Relaxed structures from a DFT study of these cases:
- the reaction O-[C3H9Si]* + Ru(EtCp)2 → O-Ru(EtCp)* + [C3H9Si]EtCp (Ru(EtCp)2 = bis(ethylcyclopentadienyl)ruthenium) at a full inhibitor layer of (dimethylamino)trimethylsilane (bound by SiMe3(NMe2) + H* → SiC3H9* + C2H7N; 0.7 per nm²) on methylated amorphous SiO2 (a model of SiOCH), with 2.8 Si-CH3 and 1.4 OH per nm²
- the reaction O-H* + Ru(EtCp)2 → O-Ru(EtCp)* + EtCpH (Ru(EtCp)2 = bis(ethylcyclopentadienyl)ruthenium) at a full inhibitor layer of (dimethylamino)trimethylsilane (bound by SiMe3(NMe2) + H* → SiC3H9* + C2H7N; 0.7 per nm²) on methylated amorphous SiO2 (a model of SiOCH), with 2.8 Si-CH3 and 1.4 OH per nm²
- bis(ethylcyclopentadienyl)ruthenium adsorbed on a full inhibitor layer of (dimethylamino)trimethylsilane (bound by SiMe3(NMe2) + H* → SiC3H9* + C2H7N; 0.7 per nm²) on methylated amorphous SiO2 (a model of SiOCH), with 2.8 Si-CH3 and 1.4 OH per nm²

They can include metastable forms and reference structures, such as a clean host or a free molecule. Learned potentials proposed many of the starting structures, and made any amorphous part.

A slab (C21H46O56RuSi30), relaxed in r2SCAN+rVV10 with the first 34 atoms held:
154
Lattice="12.0481 0 0 -0.1842 12.0409 0 0 0 27.5" pbc="T T F"
H 6.495 8.504 6
H 1.397 2.37 6.221
H 5.891 4.253 6.189
H 11.44 11.547 6.235
O 0.269 11.591 6.618
O 0.771 2.226 6.933
O 8.161 3.645 7.092
H 10.633 4.226 7.212
Si 6.606 3.958 7.436
Si 6.571 8.685 7.449
Si 0.771 0.764 7.654
O 7.192 10.182 7.743
H 2.94 4.14 7.884
Si 9.444 3.98 8.027
O 5.941 2.668 8.148
O 7.549 7.546 8.092
O 5.076 8.57 8.086
O 2.237 0.405 8.21
O 6.488 5.182 8.481
O 9.145 0.083 8.704
O 11.695 0.874 8.784
O 9.067 5.368 8.81
O 3.884 10.753 8.875
O 9.703 2.679 8.951
Si 7.654 6.183 8.968
Si 7.948 10.878 9
Si 3.326 0.06 9.347
Si 10.2 1.178 9.301
Si 4.285 9.267 9.312
O 8.806 9.659 9.647
O 2.968 8.441 9.835
O 6.863 11.426 10.101
O 5.329 9.28 10.562
O 2.308 11.819 10.685
Si 3.019 4.299 9.331
O 3.024 5.895 9.461
O 4.474 1.163 9.663
Si 5.369 2.513 9.671
O 4.385 3.743 9.991
O 1.804 3.607 10.155
O 7.299 6.47 10.511
Si 2.852 7.021 10.576
O 6.538 2.625 10.812
O 10.324 1.086 10.904
Si 9.198 9.483 11.215
O 1.408 6.782 11.276
O 11.727 3.255 11.54
O 10.671 10.04 11.489
O 4.135 7.031 11.582
Si 1.298 3.317 11.668
O 9.019 7.967 11.718
Si 7.088 11.467 11.716
Si 10.469 2.327 11.934
O 9.042 3.15 11.88
Si 7.673 7.091 11.946
Si 4.97 8.398 11.916
Si 7.578 2.408 12.042
Si 2.003 0.298 12.128
O 7.936 0.844 12.061
O 8.164 10.345 12.098
O 1.972 1.932 12.213
O 0.312 11.843 12.334
O 6.409 7.962 12.518
O 1.675 4.575 12.651
Si 1.148 6.124 12.743
O 5.858 11.279 12.748
Si 11.432 10.616 12.791
O 3.982 9.245 12.871
O 7.998 5.948 13.013
O 11.682 6.144 13.33
O 0.282 9.368 13.28
O 2.735 11.614 13.255
O 10.771 1.817 13.424
O 7.068 2.749 13.544
H 9.214 3.886 13.735
O 1.921 7.175 13.728
O 10.415 11.247 13.902
Si 3.354 10.279 13.951
Si 1.128 8.477 14.34
Si 5.961 11.25 14.415
Si 10.332 0.708 14.522
O 9.159 4.276 14.618
Si 8.487 5.767 14.558
H 7.049 9.109 14.692
H 8.269 10.375 14.704
O 8.777 1.005 14.831
Si 7.384 1.861 14.916
Si 11.278 6.492 14.909
O 9.686 6.817 14.932
O 2.262 9.497 14.874
O 6.226 0.726 14.951
C 7.267 10.121 15.038
O 4.522 10.719 14.951
H 2.238 1.086 15.198
H 6.207 5.456 15.374
O 0.036 7.863 15.364
H 1.62 2.699 15.572
H 11.416 4.165 15.655
C 7.072 6.039 15.692
H 6.786 7.093 15.676
H 4.157 7.213 15.777
O 11.183 0.889 15.855
C 1.872 1.727 16.004
C 11.798 5.12 16.012
H 0.84 5.082 16.066
H 7.245 10.122 16.13
C 7.26 2.771 16.506
H 4.116 4.594 16.453
H 6.363 3.39 16.558
C 3.563 6.765 16.559
H 0.879 10.638 16.63
H 2.707 1.878 16.695
H 8.131 3.39 16.703
H 7.297 5.78 16.726
Si 0.42 0.973 16.889
C 3.543 5.382 16.917
H 11.431 5.282 17.029
H 7.182 2.014 17.29
C 2.635 7.448 17.404
H 2.411 8.505 17.378
C 0.627 11.289 17.469
H 4.745 9.729 17.595
H 11.759 3.063 18.01
C 2.605 5.217 17.984
H 11.831 10.844 17.999
H 1.487 11.294 18.146
H 6.797 7.814 18.249
H 6.319 10.206 18.238
C 11.948 2.035 18.327
C 2.035 6.497 18.29
C 5.244 10.235 18.424
H 4.939 11.283 18.415
H 2.357 4.283 18.466
Ru 4.184 6.562 18.641
H 0 6.878 18.742
H 11.037 1.651 18.792
H 6.768 5.227 19.021
C 6.167 7.389 19.015
H 0.679 2.058 19.093
C 0.954 6.799 19.279
C 6.15 6.018 19.418
H 1.137 7.79 19.705
C 5.201 8.106 19.795
C 4.907 9.574 19.754
H 0.548 4.788 19.991
H 3.848 9.721 19.988
C 0.826 5.765 20.39
C 5.178 5.876 20.455
H 5.468 10.068 20.557
C 4.596 7.16 20.686
H 1.774 5.652 20.92
H 4.931 4.963 20.973
H 0.06 6.057 21.109
H 3.828 7.39 21.41

A slab (C21H46O56RuSi30), relaxed in r2SCAN+rVV10 with the first 34 atoms held:
154
Lattice="12.0481 0 0 -0.1842 12.0409 0 0 0 27.5" pbc="T T F"
H 6.495 8.504 6
H 1.397 2.37 6.221
H 5.891 4.253 6.189
H 11.44 11.547 6.235
O 0.269 11.591 6.618
O 0.771 2.226 6.933
O 8.161 3.645 7.092
H 10.633 4.226 7.212
Si 6.606 3.958 7.436
Si 6.571 8.685 7.449
Si 0.771 0.764 7.654
O 7.192 10.182 7.743
H 2.94 4.14 7.884
Si 9.444 3.98 8.027
O 5.941 2.668 8.148
O 7.549 7.546 8.092
O 5.076 8.57 8.086
O 2.237 0.405 8.21
O 6.488 5.182 8.481
O 9.145 0.083 8.704
O 11.695 0.874 8.784
O 9.067 5.368 8.81
O 3.884 10.753 8.875
O 9.703 2.679 8.951
Si 7.654 6.183 8.968
Si 7.948 10.878 9
Si 3.326 0.06 9.347
Si 10.2 1.178 9.301
Si 4.285 9.267 9.312
O 8.806 9.659 9.647
O 2.968 8.441 9.835
O 6.863 11.426 10.101
O 5.329 9.28 10.562
O 2.308 11.819 10.685
Si 3.019 4.3 9.332
O 3.012 5.895 9.471
O 4.473 1.164 9.663
Si 5.371 2.513 9.673
O 4.387 3.745 9.99
O 1.804 3.607 10.155
O 7.294 6.469 10.509
Si 2.846 7.024 10.583
O 6.537 2.62 10.82
O 10.329 1.089 10.904
Si 9.192 9.481 11.216
O 1.407 6.791 11.299
O 11.728 3.26 11.545
O 10.664 10.041 11.491
O 4.131 7.034 11.587
Si 1.299 3.319 11.669
O 9.015 7.964 11.717
Si 7.089 11.47 11.715
Si 10.472 2.328 11.936
O 9.044 3.151 11.884
Si 7.669 7.088 11.943
Si 4.967 8.4 11.917
Si 7.583 2.403 12.048
Si 2 0.3 12.126
O 7.951 0.84 12.059
O 8.155 10.338 12.099
O 1.973 1.933 12.21
O 0.307 11.849 12.323
O 6.406 7.96 12.515
O 1.681 4.575 12.655
O 5.854 11.297 12.743
Si 1.154 6.122 12.763
Si 11.433 10.619 12.786
O 3.982 9.254 12.869
O 7.986 5.94 13.006
O 0.298 9.372 13.258
O 2.725 11.616 13.257
O 10.777 1.816 13.425
O 11.695 6.129 13.369
O 7.08 2.732 13.554
H 9.229 3.896 13.742
O 1.923 7.174 13.754
O 10.426 11.246 13.908
Si 3.354 10.285 13.953
Si 1.13 8.493 14.336
Si 5.967 11.241 14.409
Si 10.352 0.707 14.53
Si 8.483 5.775 14.549
H 7.09 9.108 14.507
O 9.176 4.296 14.621
H 8.269 10.384 14.786
O 8.8 1.004 14.855
Si 7.402 1.854 14.934
Si 11.265 6.525 14.929
O 9.674 6.846 14.896
O 2.267 9.502 14.88
O 4.521 10.733 14.947
O 6.259 0.704 14.977
C 7.25 10.069 14.997
H 2.268 1.253 15.073
H 1.442 2.804 15.242
H 6.217 5.433 15.386
O 0.029 7.901 15.363
H 6.76 7.094 15.639
C 7.068 6.046 15.687
C 1.828 1.944 15.795
H 11.346 4.249 15.838
O 11.216 0.887 15.856
C 11.749 5.219 16.126
H 7.146 9.929 16.076
H 0.789 5.149 16.196
H 2.641 2.298 16.435
C 7.261 2.788 16.505
H 6.343 3.376 16.536
H 8.11 3.44 16.688
H 7.321 5.821 16.724
H 8.721 8.314 16.722
H 1.213 10.851 16.652
Si 0.501 1.125 16.811
H 11.371 5.473 17.119
H 7.21 2.051 17.31
C 0.847 11.504 17.446
H 7.105 11.63 17.355
H 4.773 11.096 17.683
C 8.921 8.258 17.779
H 9.809 0.308 17.89
H 11.5 3.088 17.921
H 11.064 8.869 17.874
H 0 11.013 17.932
H 5.409 9.485 18.007
C -0.005 2.2 18.246
H 1.646 11.602 18.187
C 7.565 11.614 18.33
C 10.175 8.553 18.397
C 4.839 10.311 18.438
H 3.824 9.959 18.629
C 8.908 12.001 18.618
H 6.979 7.564 18.664
H 0.88 2.535 18.794
C 8.008 7.859 18.805
H 11.406 1.658 18.947
Ru 8.638 9.908 19.177
C 6.925 11.223 19.549
H 0.714 9.117 19.588
C 5.495 10.813 19.718
C 10.046 8.349 19.809
C 9.109 11.859 20.026
C 8.701 7.92 20.052
H 4.929 11.673 20.099
H 11.847 10.422 20.336
C 0.194 9.418 20.499
H 5.439 10.047 20.498
H 10.199 0.042 20.569
C 7.891 11.376 20.595
C 11.121 8.448 20.846
H 11.545 7.447 20.999
H 8.29 7.677 21.021
H 0.93 9.463 21.303
H 7.719 11.165 21.64
H 10.663 8.73 21.798

A slab (C21H46O56RuSi30), relaxed in r2SCAN+rVV10 with the first 34 atoms held:
154
Lattice="12.0481 0 0 -0.1842 12.0409 0 0 0 27.5" pbc="T T F"
H 6.495 8.504 6
H 1.397 2.37 6.221
H 5.891 4.253 6.189
H 11.44 11.547 6.235
O 0.269 11.591 6.618
O 0.771 2.226 6.933
O 8.161 3.645 7.092
H 10.633 4.226 7.212
Si 6.606 3.958 7.436
Si 6.571 8.685 7.449
Si 0.771 0.764 7.654
O 7.192 10.182 7.743
H 2.94 4.14 7.884
Si 9.444 3.98 8.027
O 5.941 2.668 8.148
O 7.549 7.546 8.092
O 5.076 8.57 8.086
O 2.237 0.405 8.21
O 6.488 5.182 8.481
O 9.145 0.083 8.704
O 11.695 0.874 8.784
O 9.067 5.368 8.81
O 3.884 10.753 8.875
O 9.703 2.679 8.951
Si 7.654 6.183 8.968
Si 7.948 10.878 9
Si 3.326 0.06 9.347
Si 10.2 1.178 9.301
Si 4.285 9.267 9.312
O 8.806 9.659 9.647
O 2.968 8.441 9.835
O 6.863 11.426 10.101
O 5.329 9.28 10.562
O 2.308 11.819 10.685
Si 3.019 4.299 9.331
O 3.025 5.894 9.461
O 4.474 1.163 9.662
Si 5.369 2.513 9.671
O 4.386 3.743 9.991
O 1.805 3.606 10.155
O 7.297 6.47 10.511
Si 2.852 7.021 10.575
O 6.537 2.625 10.812
O 10.321 1.085 10.904
Si 9.197 9.482 11.215
O 1.406 6.783 11.273
O 11.727 3.252 11.536
O 10.671 10.036 11.49
O 4.134 7.031 11.583
Si 1.297 3.316 11.668
O 9.017 7.967 11.718
Si 7.088 11.468 11.716
Si 10.467 2.328 11.931
O 9.041 3.152 11.877
Si 7.672 7.09 11.946
Si 4.97 8.399 11.917
Si 7.578 2.409 12.041
Si 2 0.298 12.128
O 7.935 0.845 12.063
O 8.165 10.346 12.098
O 1.974 1.932 12.215
O 0.304 11.852 12.323
O 6.408 7.962 12.519
O 1.67 4.576 12.65
Si 1.141 6.124 12.739
O 5.857 11.278 12.747
Si 11.432 10.622 12.787
O 3.98 9.244 12.872
O 7.997 5.946 13.011
O 11.673 6.149 13.32
O 0.295 9.382 13.277
O 2.72 11.605 13.258
O 10.767 1.821 13.423
O 7.069 2.752 13.544
H 9.214 3.883 13.741
O 1.914 7.174 13.726
O 10.415 11.25 13.9
Si 3.35 10.275 13.955
Si 1.125 8.479 14.337
Si 5.959 11.254 14.413
Si 10.333 0.711 14.521
O 9.154 4.275 14.623
Si 8.48 5.764 14.558
H 7.041 9.112 14.719
H 8.266 10.373 14.684
O 8.777 1.006 14.833
O 6.225 0.73 14.947
Si 7.384 1.863 14.916
Si 11.274 6.492 14.903
O 9.681 6.811 14.935
O 2.269 9.483 14.886
O 4.52 10.725 14.947
C 7.268 10.129 15.04
H 2.243 1.042 15.268
H 6.202 5.435 15.372
O 0.023 7.87 15.353
H 11.445 4.161 15.633
H 6.751 7.088 15.635
H 1.681 2.664 15.691
C 7.056 6.04 15.681
O 11.189 0.895 15.848
H 3.901 7.041 15.819
C 11.812 5.12 15.998
C 1.889 1.668 16.09
H 0.855 5.096 16.058
H 7.27 10.154 16.133
C 7.259 2.772 16.506
H 6.364 3.393 16.556
H 4.157 4.473 16.628
C 3.379 6.577 16.643
H 8.131 3.388 16.707
H 7.281 5.81 16.722
H 0.858 10.604 16.673
H 2.716 1.764 16.8
Si 0.393 0.941 16.924
H 11.436 5.269 17.012
C 3.516 5.22 17.072
H 7.175 2.015 17.29
H 2.094 8.239 17.421
C 2.416 7.21 17.491
H 4.084 9.699 17.52
C 0.535 11.242 17.499
H 5.707 10.292 17.859
H 11.685 10.8 17.936
H 11.742 3.039 18.037
H 6.547 8.025 18.081
C 2.645 5.024 18.188
C 4.679 10.28 18.227
H 4.317 11.31 18.211
H 1.325 11.219 18.255
C 11.896 2.005 18.351
C 1.957 6.253 18.454
H 2.514 4.103 18.738
Ru 4.102 6.558 18.694
H 10.962 1.636 18.781
C 6.008 7.589 18.909
H 6.807 5.49 18.978
H 0.6 2.006 19.145
H -0.059 6.09 19.094
H 0.432 8.538 19.093
C 6.145 6.244 19.378
C 0.897 6.455 19.491
C 4.601 9.688 19.627
C 5.024 8.253 19.713
C 0.729 7.904 19.93
H 3.579 9.771 20.01
H 1.669 8.294 20.326
H 5.227 10.278 20.309
H 1.125 5.822 20.354
C 5.249 6.068 20.477
C 4.562 7.303 20.682
H -0.036 7.992 20.703
H 5.114 5.161 21.047
H 3.817 7.497 21.44

A slab (C7H28O56Si30), relaxed in r2SCAN+rVV10 with the first 34 atoms held:
121
Lattice="12.0481 0 0 -0.1842 12.0409 0 0 0 27.5" pbc="T T F"
H 6.495 8.504 6
H 1.397 2.37 6.221
H 5.891 4.253 6.189
H 11.44 11.547 6.235
O 0.269 11.591 6.618
O 0.771 2.226 6.933
O 8.161 3.645 7.092
H 10.633 4.226 7.212
Si 6.606 3.958 7.436
Si 6.571 8.685 7.449
Si 0.771 0.764 7.654
O 7.192 10.182 7.743
H 2.94 4.14 7.884
Si 9.444 3.98 8.027
O 5.941 2.668 8.148
O 7.549 7.546 8.092
O 5.076 8.57 8.086
O 2.237 0.405 8.21
O 6.488 5.182 8.481
O 9.145 0.083 8.704
O 11.695 0.874 8.784
O 9.067 5.368 8.81
O 3.884 10.753 8.875
O 9.703 2.679 8.951
Si 7.654 6.183 8.968
Si 7.948 10.878 9
Si 3.326 0.06 9.347
Si 10.2 1.178 9.301
Si 4.285 9.267 9.312
O 8.806 9.659 9.647
O 2.968 8.441 9.835
O 6.863 11.426 10.101
O 5.329 9.28 10.562
O 2.308 11.819 10.685
Si 3.015 4.298 9.331
O 3.013 5.893 9.465
O 4.473 1.164 9.663
Si 5.367 2.515 9.669
O 4.383 3.745 9.99
O 1.803 3.602 10.155
O 7.306 6.465 10.515
Si 2.85 7.022 10.578
O 6.539 2.632 10.805
O 10.325 1.087 10.905
Si 9.2 9.486 11.215
O 1.409 6.786 11.287
O 11.729 3.256 11.547
O 10.674 10.041 11.487
O 4.137 7.03 11.58
Si 1.3 3.314 11.67
O 9.021 7.971 11.719
Si 7.089 11.469 11.715
Si 10.47 2.327 11.936
O 9.044 3.153 11.88
Si 7.677 7.093 11.95
Si 4.971 8.398 11.916
Si 7.578 2.414 12.036
Si 2.007 0.295 12.131
O 7.93 0.849 12.056
O 8.17 10.351 12.099
O 1.973 1.929 12.216
O 0.317 11.838 12.342
O 6.411 7.963 12.516
O 1.684 4.572 12.651
O 5.859 11.273 12.745
Si 1.156 6.12 12.751
Si 11.431 10.614 12.793
O 3.981 9.243 12.868
O 8.005 5.962 13.03
O 0.272 9.358 13.286
O 2.741 11.611 13.253
O 10.77 1.815 13.425
O 11.695 6.129 13.354
O 7.062 2.762 13.534
H 9.209 3.888 13.744
O 1.929 7.17 13.739
O 10.413 11.246 13.903
Si 3.357 10.275 13.953
Si 1.133 8.478 14.341
Si 5.958 11.255 14.411
Si 10.314 0.706 14.518
O 9.166 4.281 14.627
Si 8.498 5.774 14.572
H 7.077 9.13 14.664
O 8.755 1.003 14.804
H 8.274 10.413 14.762
O 6.207 0.736 14.933
Si 7.369 1.865 14.901
Si 11.296 6.489 14.932
O 2.265 9.497 14.876
O 9.705 6.813 14.954
C 7.264 10.133 15.049
O 4.526 10.715 14.951
H 2.196 0.953 15.221
H 6.222 5.479 15.42
O 0.06 7.857 15.38
H 1.585 2.579 15.529
C 7.095 6.059 15.721
H 6.821 7.116 15.695
H 11.4 4.181 15.767
O 11.128 0.893 15.87
C 1.835 1.626 16.002
H 0.866 5.063 16.068
C 11.824 5.14 16.064
H 7.201 10.1 16.14
C 7.247 2.77 16.492
H 6.352 3.392 16.533
H 0.605 10.536 16.618
H 2.671 1.8 16.685
H 8.119 3.384 16.697
H 7.345 5.808 16.752
Si 0.37 0.916 16.902
H 11.508 5.36 17.087
H 7.157 2.014 17.275
C 0.505 11.215 17.465
H 11.762 3.017 18.042
H 1.431 11.15 18.042
H 11.739 10.847 18.093
C 11.937 1.984 18.348
H 11.024 1.611 18.818
H 0.676 1.988 19.106

A slab (C21H46O56RuSi30), relaxed in r2SCAN+rVV10 with the first 34 atoms held:
154
Lattice="12.0481 0 0 -0.1842 12.0409 0 0 0 27.5" pbc="T T F"
H 6.495 8.504 6
H 1.397 2.37 6.221
H 5.891 4.253 6.189
H 11.44 11.547 6.235
O 0.269 11.591 6.618
O 0.771 2.226 6.933
O 8.161 3.645 7.092
H 10.633 4.226 7.212
Si 6.606 3.958 7.436
Si 6.571 8.685 7.449
Si 0.771 0.764 7.654
O 7.192 10.182 7.743
H 2.94 4.14 7.884
Si 9.444 3.98 8.027
O 5.941 2.668 8.148
O 7.549 7.546 8.092
O 5.076 8.57 8.086
O 2.237 0.405 8.21
O 6.488 5.182 8.481
O 9.145 0.083 8.704
O 11.695 0.874 8.784
O 9.067 5.368 8.81
O 3.884 10.753 8.875
O 9.703 2.679 8.951
Si 7.654 6.183 8.968
Si 7.948 10.878 9
Si 3.326 0.06 9.347
Si 10.2 1.178 9.301
Si 4.285 9.267 9.312
O 8.806 9.659 9.647
O 2.968 8.441 9.835
O 6.863 11.426 10.101
O 5.329 9.28 10.562
O 2.308 11.819 10.685
Si 3.027 4.285 9.319
O 3.057 5.882 9.44
O 4.473 1.159 9.663
Si 5.365 2.511 9.658
O 4.385 3.737 9.996
O 1.813 3.556 10.111
Si 2.868 7.01 10.545
O 7.334 6.366 10.559
O 6.552 2.642 10.755
O 10.358 1.103 10.903
O 1.405 6.753 11.2
Si 9.174 9.468 11.214
O 11.76 3.281 11.542
O 10.65 9.996 11.535
Si 1.328 3.287 11.635
O 4.126 7.036 11.581
O 9.002 7.939 11.635
O 9.063 3.202 11.724
Si 7.094 11.5 11.725
Si 10.466 2.385 11.897
Si 4.986 8.391 11.915
O 7.943 0.888 12.016
Si 7.625 2.469 11.951
Si 7.704 7.03 11.995
Si 1.962 0.261 12.12
O 8.147 10.349 12.101
O 1.949 1.892 12.215
O 0.279 11.79 12.331
O 6.417 7.933 12.501
O 1.803 4.547 12.573
Si 1.206 6.069 12.655
Si 11.385 10.593 12.838
O 5.887 11.338 12.804
O 4.042 9.242 12.919
O 8.088 6.098 13.25
O 2.66 11.546 13.243
O 11.754 5.986 13.256
O 10.709 1.878 13.403
O 7.115 2.876 13.43
O 0.178 9.337 13.425
O 1.943 7.155 13.632
H 10.081 8.298 13.885
O 10.377 11.29 13.917
Si 3.31 10.245 13.962
H 8.5 9.03 14.057
Si 1.098 8.367 14.348
Si 10.236 0.759 14.467
C 9.204 8.357 14.53
Si 5.846 11.445 14.465
H 5.36 7.265 14.575
O 8.659 0.996 14.713
Si 7.352 1.987 14.791
Si 8.576 6.632 14.77
O 6.081 0.971 14.886
Si 11.534 6.055 14.901
O 2.242 9.402 14.875
O 4.41 10.852 14.96
O 9.973 5.824 15.181
H 8.093 10.65 15.216
H 4.815 4.731 15.265
H 0.12 3.752 15.392
O 0.099 7.555 15.353
H 6.842 9.41 15.433
H 2.009 0.591 15.506
C 4.826 6.969 15.464
H 9.526 8.797 15.476
C 7.05 10.481 15.454
H 1.518 4.828 15.597
O 11.023 1.015 15.837
C 0.442 4.731 15.757
C 4.583 5.607 15.852
O 7.515 6.384 15.893
H 8.383 3.693 16.186
C 7.501 3.052 16.259
H 0.035 10.204 16.264
H 1.86 2.083 16.432
H 6.648 3.716 16.392
C 1.754 0.996 16.489
C 4.368 7.833 16.476
H 4.409 8.911 16.468
H 6.879 10.824 16.48
H 0.253 4.766 16.833
Si 0.031 0.512 16.996
H 7.602 2.419 17.145
C 3.979 5.646 17.134
H 2.501 0.621 17.194
C 11.737 10.707 17.168
Ru 5.975 6.513 17.303
H 10.697 10.413 17.326
H 8.546 9.031 17.422
C 3.851 7.019 17.541
H 3.661 4.788 17.711
H 8.995 6.241 17.652
H 1.302 8.027 17.702
H 0.278 10.323 18.005
H 11.602 2.458 18.442
H 1.29 6.421 18.415
C 8.093 8.945 18.414
H 7.272 9.665 18.447
H 7.441 4.241 18.511
C 11.58 1.373 18.571
C 7.295 5.302 18.632
C 8.407 6.319 18.566
C 1.618 7.45 18.571
C 7.549 7.57 18.599
C 3.137 7.512 18.757
H 10.564 1.095 18.864
H 3.442 8.543 18.958
C 6.195 5.858 19.328
C 6.358 7.281 19.296
H 0.2 1.118 19.397
H 9.091 6.261 19.431
H 10.01 8.646 19.403
H 9.47 10.323 19.383
H 1.104 7.841 19.451
C 9.133 9.29 19.485
H 3.422 6.917 19.63
H 5.672 8.009 19.705
H 5.378 5.321 19.787
H 8.715 9.166 20.487

A slab (C14H36O56RuSi30), relaxed in r2SCAN+rVV10 with the first 34 atoms held:
137
Lattice="12.0481 0 0 -0.1842 12.0409 0 0 0 27.5" pbc="T T F"
H 6.495 8.504 6
H 1.397 2.37 6.221
H 5.891 4.253 6.189
H 11.44 11.547 6.235
O 0.269 11.591 6.618
O 0.771 2.226 6.933
O 8.161 3.645 7.092
H 10.633 4.226 7.212
Si 6.606 3.958 7.436
Si 6.571 8.685 7.449
Si 0.771 0.764 7.654
O 7.192 10.182 7.743
H 2.94 4.14 7.884
Si 9.444 3.98 8.027
O 5.941 2.668 8.148
O 7.549 7.546 8.092
O 5.076 8.57 8.086
O 2.237 0.405 8.21
O 6.488 5.182 8.481
O 9.145 0.083 8.704
O 11.695 0.874 8.784
O 9.067 5.368 8.81
O 3.884 10.753 8.875
O 9.703 2.679 8.951
Si 7.654 6.183 8.968
Si 7.948 10.878 9
Si 3.326 0.06 9.347
Si 10.2 1.178 9.301
Si 4.285 9.267 9.312
O 8.806 9.659 9.647
O 2.968 8.441 9.835
O 6.863 11.426 10.101
O 5.329 9.28 10.562
O 2.308 11.819 10.685
Si 3.027 4.281 9.318
O 3.066 5.878 9.432
O 4.474 1.159 9.664
Si 5.365 2.512 9.66
O 4.384 3.737 10.002
O 1.815 3.543 10.103
O 7.329 6.392 10.539
Si 2.865 7.007 10.535
O 6.544 2.653 10.767
O 10.347 1.094 10.905
O 1.39 6.747 11.157
Si 9.179 9.485 11.217
O 11.765 3.252 11.536
O 10.65 10.031 11.536
Si 1.331 3.278 11.629
O 4.125 7.031 11.572
O 9.066 3.202 11.71
O 9.02 7.958 11.658
Si 7.088 11.503 11.731
Si 10.462 2.376 11.901
Si 4.998 8.379 11.916
O 7.923 0.898 12.032
Si 7.628 2.481 11.954
Si 7.721 7.034 11.969
Si 1.97 0.256 12.126
O 8.146 10.355 12.104
O 1.972 1.892 12.218
O 0.28 11.812 12.366
O 1.782 4.559 12.545
O 6.429 7.909 12.495
Si 1.17 6.077 12.616
O 5.893 11.334 12.825
O 4.067 9.216 12.941
Si 11.355 10.631 12.856
H 4.69 4.636 12.966
O 8.137 6.009 13.129
O 11.722 5.975 13.215
O 2.674 11.513 13.225
O 10.682 1.894 13.418
O 7.133 2.92 13.436
O 0.108 9.373 13.488
O 1.883 7.19 13.576
O 10.318 11.325 13.908
C 4.407 4.717 14.007
Si 3.318 10.221 13.973
H 9.901 8.363 14.196
H 8.217 8.85 14.193
H 4.46 6.938 14.39
Si 1.056 8.375 14.351
Si 10.189 0.787 14.489
Si 5.835 11.468 14.486
H 4.105 2.574 14.61
O 8.616 1.061 14.738
Si 8.531 6.431 14.697
C 8.945 8.23 14.704
Si 7.299 2.034 14.808
C 4.312 5.935 14.758
O 6.035 1.012 14.864
C 4.098 3.62 14.877
Si 11.526 6.021 14.866
O 2.239 9.376 14.868
O 4.406 10.852 14.967
O 9.969 5.744 15.131
H 8.088 10.655 15.218
H 1.878 0.398 15.283
O 0.066 7.525 15.334
H 0.061 3.725 15.416
H 1.508 4.747 15.467
C 7.053 10.578 15.528
Ru 5.804 4.738 15.558
H 6.783 9.527 15.623
C 0.445 4.706 15.709
O 7.411 5.909 15.683
H 9.065 8.597 15.724
O 10.958 1.008 15.873
H 1.829 1.95 16.112
C 3.987 5.591 16.119
C 3.856 4.151 16.173
H 11.585 10.169 16.201
C 1.723 0.872 16.255
C 7.482 3.011 16.368
H 8.325 3.702 16.358
H 6.958 11.031 16.52
H 6.577 3.499 16.833
H 0.342 4.8 16.793
Si 0.046 0.465 16.945
H 2.531 0.534 16.909
H 4.254 7.505 16.97
H 7.683 2.244 17.125
H 3.641 3.57 17.058
C 3.759 6.565 17.228
C 11.667 10.673 17.166
H 2.683 6.788 17.266
H 0.448 10.215 17.71
H 10.747 10.461 17.716
H 11.902 2.459 18.389
C 11.8 1.381 18.537
H 5.304 5.862 18.566
C 4.234 6.076 18.591
H 10.797 1.19 18.924
H 3.713 5.166 18.894
H 0.468 1.079 19.305
H 4.054 6.831 19.357
